Relaxed structures: P63/mmc Re(0001) on Cmc21 Si2N2O(010)

13 cells of Re(0001) on 2 of Si2N2O(010), with [2-750] along [001]; the film is strained by +3.3% and −2.2% in the plane and −0.3% along its normal. The learned potential PET-MAD placed the film on the substrate, for up to three pairs of terminations. DFT then relaxed up to 6 Å on each side of the interface, with the rest of the substrate held and the rest of the film rigid, and the same atoms of each slab alone.

The interface (N56O28Re78Si56), relaxed in r2SCAN+rVV10:
218
Lattice="-9.6977 0 0 -4.8488 -8.8743 0 0 0 44.8" pbc="T T F"
N -11.4 -6.299 7.05
N -6.551 -6.299 7.05
O -9.278 -4.438 7.034
O -4.429 -4.438 7.034
N -6.549 -2.571 7.045
N -1.7 -2.571 7.045
Si -9.896 -5.891 7.406
Si -5.048 -5.891 7.406
Si -9.896 -2.983 7.405
Si -5.047 -2.983 7.405
O -7.172 0.001 7.942
O -2.323 0.001 7.942
Si -12.106 -7.269 8.213
Si -7.257 -7.269 8.213
Si -7.256 -1.605 8.211
Si -2.407 -1.605 8.211
N -8.926 -6.816 8.43
N -4.077 -6.816 8.43
N -8.926 -2.057 8.428
N -4.077 -2.057 8.428
N -11.377 -6.979 9.797
N -6.528 -6.979 9.797
N -6.528 -1.897 9.797
N -1.679 -1.897 9.797
Si -9.7 -7.303 9.925
Si -4.851 -7.303 9.925
Si -9.699 -1.571 9.922
Si -4.85 -1.571 9.922
O -9.392 0 10.167
O -4.543 0 10.167
O -11.881 -4.438 10.667
O -7.032 -4.438 10.667
Si -12.12 -6.017 11.01
Si -7.271 -6.017 11.01
Si -7.271 -2.859 11.011
Si -2.422 -2.859 11.011
N -8.947 -6.378 11.167
N -4.098 -6.378 11.167
N -8.947 -2.494 11.167
N -4.098 -2.494 11.167
N -11.373 -6.367 12.528
N -6.524 -6.367 12.528
N -6.524 -2.507 12.528
N -1.675 -2.507 12.528
Si -9.699 -6.005 12.675
Si -4.85 -6.005 12.675
Si -9.699 -2.869 12.675
Si -4.85 -2.869 12.675
O -9.443 -4.437 13.016
O -4.594 -4.437 13.016
O -7.019 0 13.42
O -2.17 0 13.42
Si -12.123 -7.306 13.76
Si -7.274 -7.306 13.76
Si -7.274 -1.568 13.76
Si -2.425 -1.568 13.76
N -8.948 -6.944 13.908
N -4.1 -6.944 13.908
N -8.948 -1.93 13.908
N -4.1 -1.93 13.908
N -11.373 -6.944 15.273
N -6.524 -6.944 15.273
N -6.524 -1.93 15.273
N -1.675 -1.93 15.273
Si -9.699 -7.306 15.42
Si -4.85 -7.306 15.42
Si -9.699 -1.568 15.42
Si -4.85 -1.568 15.42
O -9.443 0 15.761
O -4.594 0 15.761
O -11.867 -4.437 16.164
O -7.019 -4.437 16.164
Si -12.123 -6.005 16.505
Si -7.274 -6.005 16.505
Si -7.274 -2.869 16.505
Si -2.425 -2.869 16.505
N -8.948 -6.367 16.652
N -4.1 -6.367 16.652
N -8.949 -2.507 16.652
N -4.1 -2.507 16.652
N -11.373 -6.367 18.017
N -6.524 -6.367 18.017
N -6.524 -2.507 18.017
N -1.675 -2.507 18.017
Si -9.699 -6.005 18.165
Si -4.85 -6.005 18.165
Si -9.699 -2.869 18.165
Si -4.85 -2.869 18.165
O -9.443 -4.437 18.505
O -4.594 -4.437 18.505
O -7.019 0 18.909
O -2.17 0 18.909
Si -12.123 -7.306 19.25
Si -7.274 -7.306 19.25
Si -7.274 -1.568 19.25
Si -2.425 -1.568 19.25
N -8.948 -6.944 19.397
N -4.1 -6.944 19.397
N -8.948 -1.93 19.397
N -4.1 -1.93 19.397
N -11.379 -6.937 20.756
N -6.544 -6.95 20.774
N -6.513 -1.93 20.762
N -1.658 -1.93 20.754
Si -9.705 -7.312 20.911
Si -4.867 -7.295 20.896
Si -4.84 -1.571 20.918
Si -9.684 -1.55 20.916
O -4.605 -0.004 21.247
O -14.283 -8.855 21.255
O -7.074 -4.437 21.584
O -11.818 -4.431 21.714
Si -12.144 -6.002 21.983
Si -7.304 -5.992 22
Si -7.256 -2.878 21.984
Si -2.393 -2.857 21.995
N -4.137 -6.287 22.071
N -8.968 -6.39 22.161
N -8.916 -2.461 22.17
N -4.067 -2.503 22.159
N -11.402 -6.464 23.478
N -6.564 -6.236 23.545
N -6.447 -2.58 23.491
N -1.638 -2.42 23.497
Si -4.874 -5.999 23.604
Si -9.756 -6.037 23.662
Si -9.689 -2.86 23.663
Si -4.765 -2.897 23.694
O -7.374 -8.744 23.768
O -9.56 -4.447 23.925
O -4.444 -4.467 24.042
Si -2.425 -1.292 24.534
O -7.063 -0.108 24.49
Si -12.179 -7.364 24.732
Si -7.34 -7.345 24.69
N -4.165 -7.089 24.673
Si -7.169 -1.73 24.798
N -8.997 -6.843 24.977
N -8.873 -2.079 24.979
N -4.052 -1.954 24.975
Re -4.353 -7.04 26.666
Re -5.421 -2.233 26.73
Re -9.905 -1.131 26.681
Re -9.482 -8.299 26.836
Re -8.805 -5.764 26.831
Re -11.446 -6.38 26.922
Re -3.631 -4.342 26.931
Re -8.099 -3.018 26.888
Re -2.875 -1.73 26.866
Re -7.293 -0.194 26.949
Re -6.713 -7.876 26.988
Re -6.251 -5.01 26.959
Re -10.702 -3.784 26.984
Re -13.772 -8.65 28.901
Re -4.384 -1.141 28.945
Re -11.099 -7.964 28.997
Re -8.47 -7.294 28.975
Re -5.85 -6.559 29.044
Re -3.276 -5.928 28.965
Re -10.3 -5.243 29.038
Re -5.129 -3.814 28.979
Re -2.517 -3.224 29.02
Re -9.592 -2.49 28.961
Re -6.981 -1.82 28.971
Re -7.736 -4.536 29.055
Re -1.779 -0.541 29.09
Re -9.566 -8.464 31.262
Re -6.953 -7.801 31.27
Re -4.338 -7.102 31.293
Re -11.436 -6.416 31.287
Re -8.813 -5.744 31.3
Re -6.196 -5.046 31.274
Re -3.598 -4.357 31.285
Re -10.68 -3.677 31.284
Re -8.063 -3.004 31.286
Re -5.462 -2.3 31.287
Re -2.856 -1.637 31.289
Re -9.921 -0.959 31.295
Re -7.335 -0.264 31.256
Re -13.703 -8.647 33.437
Re -11.092 -7.964 33.437
Re -8.481 -7.281 33.437
Re -5.87 -6.599 33.437
Re -3.259 -5.916 33.437
Re -10.346 -5.233 33.437
Re -7.735 -4.551 33.437
Re -5.124 -3.868 33.437
Re -2.513 -3.186 33.437
Re -9.6 -2.503 33.437
Re -6.989 -1.82 33.437
Re -4.378 -1.138 33.437
Re -1.767 -0.455 33.437
Re -9.582 -8.432 35.693
Re -6.971 -7.75 35.693
Re -4.361 -7.067 35.693
Re -11.447 -6.384 35.693
Re -8.836 -5.702 35.693
Re -6.225 -5.019 35.693
Re -3.615 -4.337 35.693
Re -10.701 -3.654 35.693
Re -8.09 -2.971 35.693
Re -5.479 -2.289 35.693
Re -2.869 -1.606 35.693
Re -9.955 -0.923 35.693
Re -7.344 -0.241 35.693
Re -13.703 -8.642 37.801
Re -11.092 -7.959 37.801
Re -8.481 -7.276 37.801
Re -5.87 -6.594 37.801
Re -3.259 -5.911 37.801
Re -10.346 -5.229 37.801
Re -7.735 -4.546 37.801
Re -5.124 -3.863 37.801
Re -2.513 -3.181 37.801
Re -9.6 -2.498 37.801
Re -6.989 -1.815 37.801
Re -4.378 -1.133 37.801
Re -1.767 -0.45 37.801

The strained slab of P63/mmc Re(0001) alone (Re78), relaxed in r2SCAN+rVV10:
78
Lattice="-9.6977 0 0 -4.8488 -8.8743 0 0 0 24" pbc="T T F"
Re -9.524 -8.465 6.571
Re -6.913 -7.782 6.571
Re -4.302 -7.1 6.571
Re -11.389 -6.417 6.571
Re -8.778 -5.734 6.571
Re -6.167 -5.052 6.571
Re -3.556 -4.369 6.571
Re -10.643 -3.687 6.571
Re -8.032 -3.004 6.571
Re -5.421 -2.321 6.571
Re -2.81 -1.639 6.571
Re -9.897 -0.956 6.571
Re -7.286 -0.273 6.571
Re -13.65 -8.675 8.651
Re -11.039 -7.992 8.651
Re -8.428 -7.309 8.651
Re -5.817 -6.627 8.651
Re -12.904 -5.944 8.651
Re -10.293 -5.262 8.651
Re -7.682 -4.579 8.651
Re -5.071 -3.896 8.651
Re -2.46 -3.214 8.651
Re -9.547 -2.531 8.651
Re -6.936 -1.848 8.651
Re -4.325 -1.166 8.651
Re -1.714 -0.483 8.651
Re -9.503 -8.469 10.949
Re -6.892 -7.787 10.949
Re -4.282 -7.104 10.949
Re -11.368 -6.421 10.949
Re -8.757 -5.739 10.949
Re -6.146 -5.056 10.949
Re -3.535 -4.373 10.949
Re -10.622 -3.691 10.949
Re -8.011 -3.008 10.949
Re -5.4 -2.326 10.949
Re -2.789 -1.643 10.949
Re -9.876 -0.96 10.949
Re -7.265 -0.278 10.949
Re -13.652 -8.655 13.099
Re -11.041 -7.973 13.099
Re -8.43 -7.29 13.099
Re -5.819 -6.607 13.099
Re -12.906 -5.925 13.099
Re -10.295 -5.242 13.099
Re -7.684 -4.559 13.099
Re -5.073 -3.877 13.099
Re -2.462 -3.194 13.099
Re -9.549 -2.511 13.099
Re -6.938 -1.829 13.099
Re -4.327 -1.146 13.099
Re -1.716 -0.464 13.099
Re -9.531 -8.441 15.354
Re -6.92 -7.758 15.354
Re -4.309 -7.076 15.354
Re -11.396 -6.393 15.354
Re -8.785 -5.71 15.354
Re -6.174 -5.028 15.354
Re -3.563 -4.345 15.354
Re -10.65 -3.663 15.354
Re -8.039 -2.98 15.354
Re -5.428 -2.297 15.354
Re -2.817 -1.615 15.354
Re -9.904 -0.932 15.354
Re -7.293 -0.249 15.354
Re -13.652 -8.65 17.463
Re -11.041 -7.968 17.463
Re -8.43 -7.285 17.463
Re -5.819 -6.602 17.463
Re -12.906 -5.92 17.463
Re -10.295 -5.237 17.463
Re -7.684 -4.554 17.463
Re -5.073 -3.872 17.463
Re -2.462 -3.189 17.463
Re -9.549 -2.507 17.463
Re -6.938 -1.824 17.463
Re -4.327 -1.141 17.463
Re -1.716 -0.459 17.463

The interface (N56O28Re78Si56), relaxed in r2SCAN+rVV10:
218
Lattice="-9.6977 0 0 -4.8488 -8.8743 0 0 0 44.8" pbc="T T F"
O -11.606 -8.872 6.689
O -6.757 -8.872 6.689
N -8.96 -7.148 7.232
N -4.111 -7.148 7.232
N -8.959 -1.725 7.233
N -4.11 -1.725 7.233
Si -12.264 -7.533 7.363
Si -7.415 -7.533 7.363
Si -7.413 -1.339 7.359
Si -2.564 -1.339 7.359
N -11.347 -6.918 8.606
N -6.498 -6.918 8.606
N -6.497 -1.954 8.604
N -1.649 -1.954 8.604
Si -9.667 -7.328 8.74
Si -4.818 -7.328 8.74
Si -9.666 -1.543 8.741
Si -4.817 -1.543 8.741
O -14.429 -8.873 9.3
O -9.58 -8.873 9.3
O -11.83 -4.436 9.493
O -6.981 -4.436 9.493
Si -12.13 -5.982 9.846
Si -7.281 -5.982 9.846
Si -7.281 -2.89 9.847
Si -2.433 -2.89 9.847
N -8.947 -6.341 9.974
N -4.098 -6.341 9.974
N -8.948 -2.53 9.975
N -4.099 -2.53 9.975
N -11.372 -6.362 11.344
N -6.524 -6.362 11.344
N -6.523 -2.512 11.343
N -1.674 -2.512 11.343
Si -9.698 -6.002 11.488
Si -4.849 -6.002 11.488
Si -9.698 -2.872 11.489
Si -4.849 -2.872 11.489
O -9.451 -4.437 11.845
O -4.603 -4.437 11.845
O -7.019 0 12.229
O -2.17 0 12.229
Si -12.123 -7.306 12.57
Si -7.274 -7.306 12.57
Si -7.274 -1.568 12.57
Si -2.425 -1.568 12.57
N -8.948 -6.944 12.717
N -4.1 -6.944 12.717
N -8.948 -1.93 12.717
N -4.1 -1.93 12.717
N -11.373 -6.944 14.082
N -6.524 -6.944 14.082
N -6.524 -1.93 14.082
N -1.675 -1.93 14.082
Si -9.699 -7.306 14.23
Si -4.85 -7.306 14.23
Si -9.699 -1.568 14.23
Si -4.85 -1.568 14.23
O -9.443 0 14.57
O -4.594 0 14.57
O -11.867 -4.437 14.974
O -7.019 -4.437 14.974
Si -12.123 -6.005 15.314
Si -7.274 -6.005 15.314
Si -7.274 -2.869 15.314
Si -2.425 -2.869 15.314
N -8.948 -6.367 15.462
N -4.1 -6.367 15.462
N -8.949 -2.507 15.462
N -4.1 -2.507 15.462
N -11.373 -6.367 16.827
N -6.524 -6.367 16.827
N -6.524 -2.507 16.827
N -1.675 -2.507 16.827
Si -9.699 -6.005 16.974
Si -4.85 -6.005 16.974
Si -9.699 -2.869 16.974
Si -4.85 -2.869 16.974
O -9.443 -4.437 17.315
O -4.594 -4.437 17.315
O -7.019 0 17.719
O -2.17 0 17.719
Si -12.123 -7.306 18.059
Si -7.274 -7.306 18.059
Si -7.274 -1.568 18.059
Si -2.425 -1.568 18.059
N -8.948 -6.944 18.207
N -4.1 -6.944 18.207
N -8.948 -1.93 18.207
N -4.1 -1.93 18.207
N -11.373 -6.944 19.572
N -6.524 -6.944 19.572
N -6.524 -1.93 19.572
N -1.675 -1.93 19.572
Si -9.699 -7.306 19.719
Si -4.85 -7.306 19.719
Si -9.699 -1.568 19.719
Si -4.85 -1.568 19.719
O -9.445 -0.002 20.061
O -4.598 0 20.06
O -7.003 -4.45 20.494
O -11.861 -4.44 20.475
Si -12.104 -6.011 20.823
Si -7.267 -6.021 20.828
Si -7.288 -2.878 20.795
Si -2.421 -2.872 20.816
N -8.965 -2.532 20.937
N -4.093 -2.503 20.923
N -8.94 -6.376 20.957
N -4.082 -6.388 20.951
N -11.345 -6.351 22.345
N -6.548 -2.481 22.306
N -6.506 -6.387 22.359
Si -4.844 -5.98 22.43
Si -4.882 -2.872 22.394
N -1.688 -2.534 22.359
Si -9.678 -6.005 22.473
Si -9.716 -2.896 22.45
O -4.666 -4.421 22.691
O -9.408 -4.444 22.804
O -12.083 -8.83 22.956
O -2.284 -0.012 23.029
Si -7.345 -1.49 23.468
Si -7.257 -7.36 23.571
Si -12.112 -7.312 23.565
Si -2.473 -1.541 23.55
N -8.899 -6.911 23.708
N -4.028 -6.71 23.728
N -4.087 -2.083 23.651
N -8.991 -1.954 23.667
N -6.578 -1.664 25.002
N -11.316 -7.263 25.064
O -13.894 -8.745 25.179
Si -9.645 -7.463 25.151
N -6.509 -7.32 25.175
Si -4.783 -7.176 25.165
Si -4.86 -1.839 25.154
N -1.75 -1.555 25.159
Si -9.682 -1.47 25.16
O -4.327 -0.215 25.227
Re -1.796 -0.043 26.849
Re -7.036 -1.437 26.904
Re -2.447 -2.625 27.03
Re -5.921 -6.139 27.128
Re -4.995 -3.363 27.149
Re -11.197 -7.422 27.201
Re -8.463 -6.669 27.205
Re -3.295 -5.4 27.263
Re -10.384 -4.746 27.337
Re -13.712 -8.33 27.351
Re -7.663 -4.077 27.352
Re -9.507 -2.126 27.431
Re -4.397 -0.498 27.363
Re -6.961 -7.303 29.293
Re -4.374 -6.611 29.323
Re -3.624 -3.849 29.293
Re -5.502 -1.822 29.299
Re -2.852 -1.152 29.28
Re -12.178 -8.662 29.371
Re -9.582 -7.916 29.374
Re -11.47 -5.949 29.378
Re -8.844 -5.246 29.375
Re -6.199 -4.603 29.381
Re -10.753 -3.218 29.408
Re -0.301 -0.465 29.384
Re -8.052 -2.525 29.456
Re -13.727 -8.178 31.6
Re -11.117 -7.481 31.646
Re -8.496 -6.808 31.648
Re -5.893 -6.129 31.633
Re -3.289 -5.433 31.624
Re -10.361 -4.759 31.645
Re -7.751 -4.076 31.635
Re -5.145 -3.391 31.631
Re -9.616 -2.019 31.628
Re -4.398 -0.658 31.591
Re -6.647 -8.849 31.651
Re -2.538 -2.708 31.656
Re -6.993 -1.34 31.675
Re -12.195 -8.668 33.792
Re -9.584 -7.986 33.792
Re -6.973 -7.303 33.792
Re -4.362 -6.62 33.792
Re -11.449 -5.938 33.792
Re -8.838 -5.255 33.792
Re -6.227 -4.572 33.792
Re -3.616 -3.89 33.792
Re -10.703 -3.207 33.792
Re -8.092 -2.524 33.792
Re -5.481 -1.842 33.792
Re -2.87 -1.159 33.792
Re -0.26 -0.476 33.792
Re -13.705 -8.2 36.048
Re -11.094 -7.517 36.048
Re -8.483 -6.835 36.048
Re -5.872 -6.152 36.048
Re -3.261 -5.469 36.048
Re -10.348 -4.787 36.048
Re -7.737 -4.104 36.048
Re -5.126 -3.421 36.048
Re -2.515 -2.739 36.048
Re -9.602 -2.056 36.048
Re -6.991 -1.373 36.048
Re -4.38 -0.691 36.048
Re -1.769 -0.008 36.048
Re -12.195 -8.673 38.156
Re -9.584 -7.99 38.156
Re -6.973 -7.308 38.156
Re -4.362 -6.625 38.156
Re -11.449 -5.942 38.156
Re -8.838 -5.26 38.156
Re -6.227 -4.577 38.156
Re -3.616 -3.895 38.156
Re -10.703 -3.212 38.156
Re -8.092 -2.529 38.156
Re -5.481 -1.847 38.156
Re -2.87 -1.164 38.156
Re -9.957 -0.481 38.156
